Relaxed structures from a DFT study of a free-standing (100) film of 9 cation layers cut from rock salt (Fm-3m) MgO; bare

They can include metastable forms, forms that only their symmetry keeps from distorting, and reference structures, such as a clean host or a free molecule. Many lattices were held, and may come from another functional. Learned potentials proposed many of the starting structures, and made any amorphous part.

A film (9 Mg and 9 O atoms), relaxed in r2SCAN+rVV10:
18
Lattice="2.9606 0 0 0 2.9606 0 0 0 30.8" pbc="T T F"
O 0.001 0.012 7.002
Mg 1.481 1.493 7.046
Mg 0.001 0.012 9.117
O 1.481 1.492 9.123
O 0.002 0.011 11.213
Mg 1.482 1.491 11.214
Mg 0.003 0.01 13.307
O 1.483 1.49 13.307
O 0.004 0.009 15.4
Mg 1.484 1.489 15.4
Mg 0.005 0.007 17.493
O 1.485 1.488 17.493
O 0.006 0.007 19.587
Mg 1.486 1.487 19.586
Mg 0.006 0.006 21.683
O 1.487 1.486 21.676
O 0.007 0.006 23.798
Mg 1.487 1.486 23.754
